Relaxed structures from a DFT study of interstitial H in amorphous In-Ga-Zn oxide (In:Ga:Zn = 2:1:2)

They can include metastable forms and reference structures, such as a clean host or a free molecule. Learned potentials proposed many of the starting structures, and made any amorphous part.

A periodic cell (Ga14HIn28O91Zn28, charge -1), relaxed in r2SCAN:
162
Lattice="12.618 0 0 0 12.618 0 0 0 12.618" pbc="T T T"
Zn 5.902 4.337 0.116
O 8.576 6.747 0.052
In 1.622 9.41 0.106
Ga 6.817 7.269 0.262
O 7.694 3.631 0.632
O 4.41 3.201 0.684
O 11.343 5.909 0.74
In 10.666 7.979 0.679
O 9.473 9.887 0.702
In 9.424 4.887 0.777
O 2.925 7.939 0.848
O 5.52 6.085 0.901
O 12.216 12.588 0.922
Zn 5.283 1.597 1.197
O 12.333 9.339 1.193
O 6.492 8.755 1.286
O 1.394 5.155 1.411
O 7.096 11.612 1.431
Ga 8.249 0.509 1.518
Ga 7.849 9.934 1.639
In 10.913 11.2 1.617
O 1.863 1.964 1.663
Zn 2.825 3.694 1.718
In 4.258 9.369 1.801
O 2.23 10.538 2.043
Zn 12.459 1.57 2.065
O 6.97 1.618 2.236
H 6.673 4.824 2.313
Zn 12.301 4.84 2.313
Zn 2.458 6.601 2.321
O 11.42 3.119 2.392
O 9.664 0.053 2.551
O 4.46 0.595 2.644
In 2.359 0.039 2.727
O 10.277 7.686 2.697
Ga 7.392 3.395 2.766
O 9.009 4.775 2.828
Zn 5.898 11.922 3.026
In 0.74 9.457 3.142
O 3.449 4.898 3.166
Zn 5.38 5.412 3.195
O 3.979 7.744 3.267
O 8.494 9.778 3.35
O 5.195 10.162 3.48
O 0.498 0.477 3.6
Ga 9.75 6.219 3.648
O 1.165 7.44 3.608
O 11.507 10.522 3.579
Zn 10.39 3.356 3.994
O 11.363 5.406 4.043
O 5.914 3.508 4.102
Zn 4.764 1.829 4.182
O 8.554 2.558 4.201
Zn 8.887 0.608 4.258
O 6.235 6.74 4.349
In 10.232 9.004 4.324
Ga 5.398 8.454 4.36
O 7.249 12.062 4.54
O 3.116 12.461 4.738
Ga 2.89 4.35 4.844
Zn 2.888 7.489 4.946
Ga 7.803 10.351 4.939
O 1.269 10.251 4.997
In 12.059 12.066 5.015
O 9.175 7.165 5.143
O 1.095 4.467 5.163
In 0.088 6.453 5.245
O 3.279 2.627 5.314
O 10.159 0.247 5.644
O 6.773 9.028 5.577
Ga 7.465 6.764 5.723
In 3.242 10.672 5.732
In 7.167 3.131 5.781
O 11.561 8.286 5.845
O 4.134 8.753 5.793
Zn 2.152 1.01 5.862
O 5.705 1.525 5.902
O 3.619 5.707 5.877
O 10.768 3.286 5.983
O 9.338 10.045 5.989
O 8.123 4.998 6.208
Zn 6.254 12.362 6.207
O 1.56 7.446 6.396
O 0.31 1.11 6.471
In 0.15 3.389 6.663
In 0.599 9.318 6.826
Zn 9.982 1.78 6.934
O 4.938 11.154 6.902
In 10.019 5.074 7.037
Zn 5.159 5.639 7.02
O 11.943 11.108 6.966
O 12.105 5.492 7.136
Zn 5.536 9.189 7.135
O 6.458 7.047 7.247
Zn 9.565 11.601 7.231
In 4.394 2.495 7.275
O 8.148 2.199 7.457
O 5.943 3.942 7.524
Zn 2.569 6.152 7.513
In 10.218 8.718 7.555
O 2.197 10.382 7.613
O 7.585 11.99 7.569
O 3.009 0.919 7.708
Ga 12.301 0.053 7.929
O 2.863 3.74 8.136
O 10.117 6.806 8.346
O 10.516 0.422 8.372
Zn 4.401 12.262 8.366
O 0.06 2.795 8.637
O 12.206 8.501 8.634
Ga 7.418 0.972 8.673
Ga 12.195 6.555 8.703
O 5.535 1.212 8.799
O 9.795 4.003 8.808
O 4.253 6.275 8.776
In 7.656 4.019 8.896
O 9.342 10.014 8.859
O 1.426 6.357 9.021
O 6.018 9.219 8.987
Zn 7.505 10.593 9.072
In 1.865 1.933 9.182
In 6.122 7.11 9.368
O 0.821 12.596 9.364
In 2.151 10.749 9.597
O 7.723 5.902 9.794
In 3.58 4.602 9.944
O 8.203 12.51 9.967
O 4.059 11.478 10.076
Ga 9.989 0.169 10.244
O 7.441 2.394 10.158
In 11.419 3.413 10.257
O 11.72 5.659 10.291
O 3.071 8.903 10.335
Ga 2.132 7.374 10.353
In 9.652 6.227 10.476
Zn 12.018 9.05 10.541
O 3.207 2.557 10.644
In 5.332 2.173 10.719
O 5.495 4.267 10.755
O 11.156 1.415 10.914
In 5.112 9.706 10.9
O 10.749 11.292 11.017
Zn 9.277 9.943 11.107
O 0.743 10.417 11.117
O 10.362 8.223 11.183
O 7.239 10.33 11.157
O 2.745 5.888 11.367
O 5.656 7.656 11.386
O 0.592 3.527 11.524
O 9.777 4.131 11.492
O 0.703 7.7 11.545
In 12.576 12.447 11.504
O 1.99 0.364 11.827
Zn 8.54 2.579 11.776
Zn 7.169 12.179 11.759
Zn 3.729 12.24 11.941
O 5.465 0.602 12.073
In 0.501 5.553 12.087
Zn 1.891 2.252 12.283
O 8.633 0.759 12.396
Zn 4.092 6.752 12.43
O 4.052 10.408 12.601

A periodic cell (Ga14HIn28O91Zn28, charge -1), relaxed in HSE06:
162
Lattice="12.618 0 0 0 12.618 0 0 0 12.618" pbc="T T T"
O 4.232 10.446 0.003
Zn 5.883 4.319 0.132
In 1.499 9.301 0.072
Ga 6.82 7.252 0.224
O 7.694 3.618 0.629
In 10.734 7.962 0.649
O 4.393 3.189 0.711
O 11.319 5.883 0.744
O 9.491 9.908 0.737
In 9.396 4.889 0.754
O 5.516 6.088 0.841
O 2.919 7.961 0.828
O 12.154 12.589 0.888
Zn 5.287 1.59 1.21
O 12.319 9.332 1.23
O 6.538 8.724 1.256
O 1.392 5.146 1.435
O 7.108 11.61 1.434
Ga 8.253 0.501 1.53
Ga 7.838 9.926 1.646
O 1.873 1.94 1.679
In 10.915 11.21 1.669
Zn 2.821 3.686 1.766
In 4.224 9.385 1.781
O 2.23 10.545 2.014
Zn 12.475 1.555 2.059
O 6.986 1.622 2.246
H 6.622 4.788 2.271
Zn 12.29 4.826 2.328
Zn 2.454 6.607 2.325
O 11.447 3.098 2.442
O 9.66 0.05 2.571
O 10.247 7.677 2.647
In 2.378 0.027 2.749
O 4.467 0.607 2.682
Ga 7.409 3.398 2.771
O 8.994 4.782 2.802
Zn 5.9 11.915 3.022
In 0.777 9.468 3.149
O 3.439 4.893 3.213
Zn 5.378 5.375 3.243
O 3.948 7.772 3.258
O 8.511 9.791 3.333
O 5.236 10.135 3.42
O 0.492 0.419 3.571
Ga 9.741 6.22 3.625
O 1.147 7.443 3.605
O 11.533 10.513 3.588
Zn 10.4 3.359 4.02
O 11.349 5.422 4.048
O 5.954 3.52 4.133
Zn 4.791 1.862 4.199
O 8.565 2.565 4.216
Zn 8.867 0.609 4.269
O 6.213 6.749 4.343
Ga 5.384 8.463 4.343
In 10.239 8.993 4.269
O 7.242 12.048 4.548
O 3.087 12.439 4.757
Ga 2.881 4.374 4.9
Zn 2.872 7.522 4.939
Ga 7.811 10.34 4.916
O 1.306 10.205 5.002
In 12.038 12.091 5.003
O 9.151 7.194 5.094
O 1.087 4.476 5.21
O 3.305 2.652 5.335
In 0.079 6.452 5.253
O 10.16 0.251 5.64
O 6.769 9.034 5.557
Ga 7.46 6.763 5.696
In 7.196 3.139 5.801
O 11.55 8.281 5.803
O 4.137 8.774 5.783
In 3.221 10.675 5.785
Zn 2.177 1.043 5.869
O 5.729 1.534 5.916
O 3.612 5.736 5.911
O 9.358 10.039 5.925
O 10.773 3.296 6.014
O 8.155 5.011 6.161
Zn 6.261 12.361 6.219
O 1.538 7.475 6.382
O 0.331 1.165 6.471
In 0.135 3.425 6.706
In 0.568 9.327 6.812
Zn 9.983 1.775 6.937
O 4.931 11.161 6.908
O 12.001 11.152 6.92
Zn 5.17 5.622 7.028
In 10.004 5.057 7.077
Zn 5.557 9.209 7.12
O 12.071 5.527 7.151
O 6.474 7.041 7.23
Zn 9.584 11.572 7.217
In 4.429 2.485 7.288
O 8.153 2.189 7.468
O 5.978 3.937 7.538
Zn 2.611 6.319 7.546
In 10.169 8.662 7.453
O 2.181 10.333 7.646
O 7.593 11.988 7.576
O 3.027 0.92 7.71
Ga 12.348 0.076 7.904
O 2.924 3.702 8.17
O 10.561 0.416 8.343
O 10.079 6.81 8.345
Zn 4.396 12.255 8.384
O 12.138 8.546 8.604
Ga 7.429 0.957 8.679
O 0.097 2.829 8.671
Ga 12.163 6.595 8.726
O 9.413 10.042 8.724
O 5.544 1.194 8.81
O 9.786 3.966 8.817
O 4.279 6.28 8.772
In 7.657 3.995 8.944
O 1.397 6.43 9.011
O 6.046 9.221 8.982
Zn 7.581 10.572 9.079
In 1.893 1.938 9.171
In 6.149 7.117 9.339
O 0.844 12.596 9.355
In 2.141 10.706 9.621
O 7.731 5.895 9.774
In 3.609 4.605 9.939
O 8.245 12.505 9.964
O 4.04 11.437 10.073
Ga 10.035 0.129 10.173
O 7.435 2.364 10.17
In 11.417 3.4 10.275
O 11.68 5.661 10.286
Zn 11.69 9.447 10.317
Ga 2.055 7.36 10.416
O 3.015 8.886 10.435
In 9.639 6.256 10.49
In 5.32 2.16 10.711
O 3.2 2.552 10.655
O 5.499 4.232 10.752
O 11.179 1.362 10.885
In 5.121 9.693 10.891
O 10.766 11.208 10.921
O 0.707 10.406 11.108
O 7.252 10.35 11.146
O 10.322 8.272 11.191
O 2.757 5.866 11.345
O 5.676 7.664 11.342
Zn 9.187 9.957 11.318
O 9.784 4.095 11.5
In 12.611 12.456 11.507
O 0.557 3.508 11.568
O 0.665 7.598 11.639
O 2.001 0.349 11.849
Zn 8.542 2.552 11.788
Zn 7.165 12.203 11.762
Zn 3.736 12.206 11.947
O 5.464 0.618 12.07
In 0.481 5.51 12.121
Zn 1.923 2.246 12.292
O 8.645 0.737 12.415
Zn 4.09 6.784 12.39
O 8.57 6.712 12.594

A periodic cell (Ga14HIn28O91Zn28, charge -1), relaxed in r2SCAN:
162
Lattice="12.618 0 0 0 12.618 0 0 0 12.618" pbc="T T T"
In 1.656 9.378 0.049
Zn 5.806 4.31 0.145
O 8.606 6.743 0.096
Ga 6.841 7.238 0.331
O 11.39 5.899 0.745
In 10.671 7.944 0.72
O 4.339 3.215 0.752
O 7.62 3.71 0.808
In 9.47 4.928 0.837
O 9.494 9.757 0.798
O 2.953 7.906 0.903
O 12.333 12.551 0.885
O 5.628 6 1.123
O 12.385 9.276 1.15
O 7.102 11.53 1.24
Zn 5.201 1.617 1.257
O 6.476 8.754 1.3
Ga 8.219 0.434 1.386
O 1.385 5.134 1.415
In 10.954 11.153 1.468
O 1.838 1.935 1.657
Ga 7.876 9.862 1.672
Zn 2.78 3.694 1.797
In 4.157 9.419 1.833
Zn 12.388 1.558 2.025
O 6.96 1.502 2.199
O 2.201 10.519 2.19
Zn 12.278 4.837 2.281
O 11.351 3.12 2.362
Zn 2.433 6.589 2.352
O 9.646 12.604 2.395
O 4.392 0.478 2.6
Ga 7.556 3.278 2.708
O 10.289 7.623 2.747
In 2.236 12.61 2.697
O 8.849 4.875 2.824
Zn 5.962 11.932 2.955
In 0.692 9.394 3.139
O 3.426 4.922 3.195
Zn 5.361 5.603 3.175
O 4.007 7.741 3.308
O 8.426 9.773 3.398
O 5.192 10.209 3.442
O 11.487 10.507 3.498
O 0.422 0.515 3.591
O 1.139 7.398 3.613
Ga 9.702 6.198 3.734
O 6.193 3.885 3.793
Zn 8.934 0.562 4.135
Zn 10.476 3.319 4.065
O 11.319 5.333 4.058
O 8.616 2.52 4.157
Zn 4.443 1.395 4.316
O 6.335 6.861 4.312
In 10.208 9.019 4.287
Ga 5.429 8.525 4.362
O 7.25 12.099 4.508
O 3.026 12.571 4.755
Ga 2.924 4.37 4.876
Zn 2.94 7.46 5.001
O 1.254 10.271 4.964
Ga 7.803 10.404 4.994
In 12.033 12.024 4.979
In 0.073 6.41 5.233
O 9.18 7.191 5.22
O 3.255 2.634 5.331
O 1.136 4.47 5.296
O 10.151 0.235 5.551
O 6.73 9.131 5.637
In 7.127 3.228 5.66
In 3.226 10.717 5.662
O 5.687 1.643 5.768
Ga 7.449 6.788 5.779
O 11.593 8.276 5.773
O 4.127 8.82 5.772
O 3.717 5.726 5.873
Zn 2.054 1.061 5.964
O 10.753 3.283 6.029
O 9.36 10.05 5.968
O 8.125 5.013 6.199
Zn 6.327 12.5 6.216
O 1.568 7.359 6.393
O 0.22 1.131 6.475
In 0.126 3.35 6.761
In 0.635 9.278 6.767
O 4.913 11.311 6.795
Zn 9.883 1.764 6.894
O 11.938 11.083 6.918
In 10 5.072 7.084
Zn 5.461 9.301 7.143
O 12.094 5.466 7.161
Zn 5.095 5.778 7.241
Zn 9.618 11.602 7.232
In 4.38 2.559 7.285
O 6.487 7.112 7.317
O 8.034 2.188 7.397
Zn 2.417 5.834 7.432
O 5.917 4.008 7.495
In 10.272 8.684 7.472
O 2.23 10.35 7.541
O 7.622 11.981 7.569
O 2.955 1.035 7.759
Ga 12.122 0.069 7.896
O 2.977 3.964 8.072
O 10.385 0.488 8.312
Zn 4.324 12.278 8.325
O 10.094 6.821 8.35
O 12.264 8.435 8.57
Ga 7.456 0.882 8.705
O 5.548 1.187 8.733
O 0.155 2.786 8.748
Ga 12.253 6.503 8.72
O 9.528 10.099 8.749
O 9.771 3.962 8.824
In 7.619 3.968 8.855
O 1.479 6.304 9.032
O 4.332 6.438 9.021
O 5.936 9.386 8.969
Zn 7.598 10.478 9.039
O 0.656 12.469 9.287
In 1.813 1.714 9.423
In 6.311 7.322 9.489
In 1.994 10.695 9.508
O 7.717 5.839 9.791
In 3.752 4.593 9.949
O 3.773 11.631 10.022
O 7.514 2.274 10.111
Ga 2.456 7.255 10.243
O 7.924 12.212 10.162
In 11.362 3.382 10.268
O 11.708 5.62 10.28
O 3.077 8.947 10.28
In 9.627 6.251 10.477
Zn 12.278 8.754 10.512
O 3.281 2.614 10.592
O 7.963 8.872 10.612
In 5.352 2.047 10.678
O 5.642 4.121 10.807
Zn 9.692 9.784 10.774
Ga 9.56 0.238 10.888
O 11.016 1.382 10.892
In 4.927 9.863 10.911
O 0.639 10.388 11.087
O 10.613 8.087 11.208
H 7.368 9.179 11.31
O 2.882 5.808 11.418
O 10.532 11.381 11.443
In 12.446 12.439 11.406
O 1.812 0.618 11.498
O 9.718 4.178 11.54
O 0.951 7.617 11.479
O 5.62 7.614 11.521
O 0.505 3.534 11.583
Zn 8.376 2.796 11.793
Zn 6.595 11.737 11.793
Zn 3.475 12.318 11.884
In 0.559 5.567 12.045
O 5.26 0.588 12.139
O 8.604 0.968 12.339
Zn 1.837 2.369 12.341
Zn 4.152 6.709 12.561
O 3.602 10.472 12.614

A periodic cell (Ga14HIn28O91Zn28, charge -1), relaxed in HSE06:
162
Lattice="12.618 0 0 0 12.618 0 0 0 12.618" pbc="T T T"
O 3.533 10.46 -0.001
O 8.603 6.737 0.055
Zn 5.811 4.309 0.163
Ga 6.846 7.242 0.302
O 11.392 5.908 0.735
In 10.719 7.959 0.718
O 4.36 3.215 0.79
O 7.632 3.719 0.816
In 9.456 4.964 0.82
O 9.555 9.769 0.813
O 2.945 7.905 0.904
O 12.295 12.553 0.858
O 5.631 6.013 1.109
O 12.447 9.263 1.149
O 7.143 11.533 1.218
Zn 5.207 1.604 1.274
O 6.538 8.756 1.256
Ga 8.247 0.435 1.369
O 1.392 5.136 1.405
In 10.972 11.159 1.507
O 1.853 1.918 1.673
Ga 7.913 9.859 1.652
Zn 2.789 3.696 1.801
In 4.089 9.446 1.846
Zn 12.399 1.53 2.04
O 6.991 1.499 2.186
Zn 12.272 4.83 2.258
O 2.239 10.56 2.281
O 11.397 3.104 2.401
Zn 2.418 6.594 2.366
O 9.652 12.6 2.402
O 4.414 0.481 2.642
Ga 7.575 3.272 2.709
O 10.287 7.623 2.729
In 2.264 0.004 2.751
O 8.894 4.858 2.812
Zn 5.992 11.921 2.938
In 0.725 9.402 3.139
O 3.417 4.922 3.215
Zn 5.366 5.588 3.165
O 3.968 7.774 3.311
O 8.456 9.797 3.381
O 5.255 10.179 3.364
O 11.506 10.483 3.499
O 0.425 0.471 3.594
O 1.118 7.406 3.616
Ga 9.713 6.201 3.724
O 6.222 3.885 3.795
Zn 8.924 0.554 4.134
Zn 10.471 3.331 4.066
O 11.331 5.346 4.059
O 8.616 2.517 4.167
O 6.301 6.866 4.306
Ga 5.414 8.536 4.339
In 10.207 9.01 4.274
Zn 4.455 1.399 4.353
O 7.245 12.085 4.521
O 3.024 12.579 4.797
Ga 2.936 4.381 4.899
Zn 2.938 7.479 5.022
O 1.243 10.258 4.983
Ga 7.808 10.387 4.974
In 12.025 12.007 4.976
In 0.061 6.418 5.234
O 9.145 7.205 5.177
O 3.274 2.65 5.349
O 1.168 4.497 5.401
O 10.156 0.221 5.538
O 6.719 9.132 5.615
In 7.141 3.234 5.669
O 4.119 8.865 5.749
In 3.183 10.732 5.714
O 5.705 1.655 5.795
Ga 7.426 6.783 5.76
O 11.565 8.266 5.772
O 3.717 5.745 5.883
Zn 2.063 1.098 5.993
O 10.739 3.287 6.042
O 9.357 10.036 5.955
O 8.138 5.019 6.157
Zn 6.326 12.492 6.225
O 1.541 7.365 6.384
O 0.224 1.156 6.488
In 0.085 3.352 6.782
In 0.6 9.266 6.763
O 4.89 11.326 6.809
Zn 9.871 1.743 6.877
O 11.945 11.09 6.903
In 9.972 5.062 7.106
Zn 5.463 9.317 7.125
O 12.053 5.471 7.157
Zn 9.613 11.584 7.235
In 4.407 2.564 7.304
Zn 5.067 5.771 7.28
O 6.476 7.095 7.309
O 8.036 2.194 7.411
Zn 2.356 5.78 7.387
O 5.941 4.014 7.508
In 10.238 8.655 7.455
O 2.193 10.314 7.558
O 7.617 11.992 7.584
O 2.964 1.064 7.778
Ga 12.124 0.065 7.884
O 3.053 3.99 8.08
O 10.393 0.479 8.291
O 10.041 6.815 8.34
Zn 4.325 12.3 8.344
O 12.229 8.411 8.547
Ga 7.458 0.89 8.718
Ga 12.255 6.492 8.711
O 9.512 10.075 8.722
O 5.552 1.198 8.751
O 0.188 2.827 8.768
O 9.755 3.968 8.843
In 7.612 3.965 8.883
O 1.478 6.299 9.002
O 5.929 9.374 8.956
O 4.315 6.462 9.069
Zn 7.588 10.487 9.056
O 0.658 12.468 9.272
In 1.806 1.7 9.435
In 6.315 7.331 9.479
In 1.985 10.688 9.508
O 7.708 5.844 9.791
In 3.761 4.579 9.969
O 3.743 11.628 10.017
O 7.502 2.283 10.127
Ga 2.525 7.222 10.171
O 7.925 12.236 10.171
In 11.364 3.388 10.277
O 11.697 5.622 10.264
O 3.066 8.942 10.297
In 9.624 6.248 10.469
Zn 12.277 8.721 10.484
O 3.277 2.601 10.581
O 7.951 8.905 10.614
In 5.341 2.041 10.69
Zn 9.697 9.777 10.749
O 5.629 4.101 10.824
Ga 9.567 0.245 10.882
O 11.031 1.381 10.853
In 4.915 9.859 10.911
O 0.625 10.369 11.058
O 10.613 8.083 11.211
H 7.356 9.205 11.309
O 2.888 5.806 11.405
O 0.964 7.588 11.43
O 10.535 11.382 11.381
In 12.43 12.418 11.389
O 1.781 0.618 11.491
O 9.729 4.189 11.545
O 5.622 7.61 11.502
O 0.484 3.553 11.602
Zn 8.387 2.806 11.801
Zn 6.557 11.712 11.807
Zn 3.453 12.307 11.877
In 0.571 5.576 12.037
O 5.237 0.592 12.145
O 8.674 0.995 12.349
Zn 1.768 2.346 12.36
Zn 4.154 6.729 12.55
In 1.658 9.314 12.591
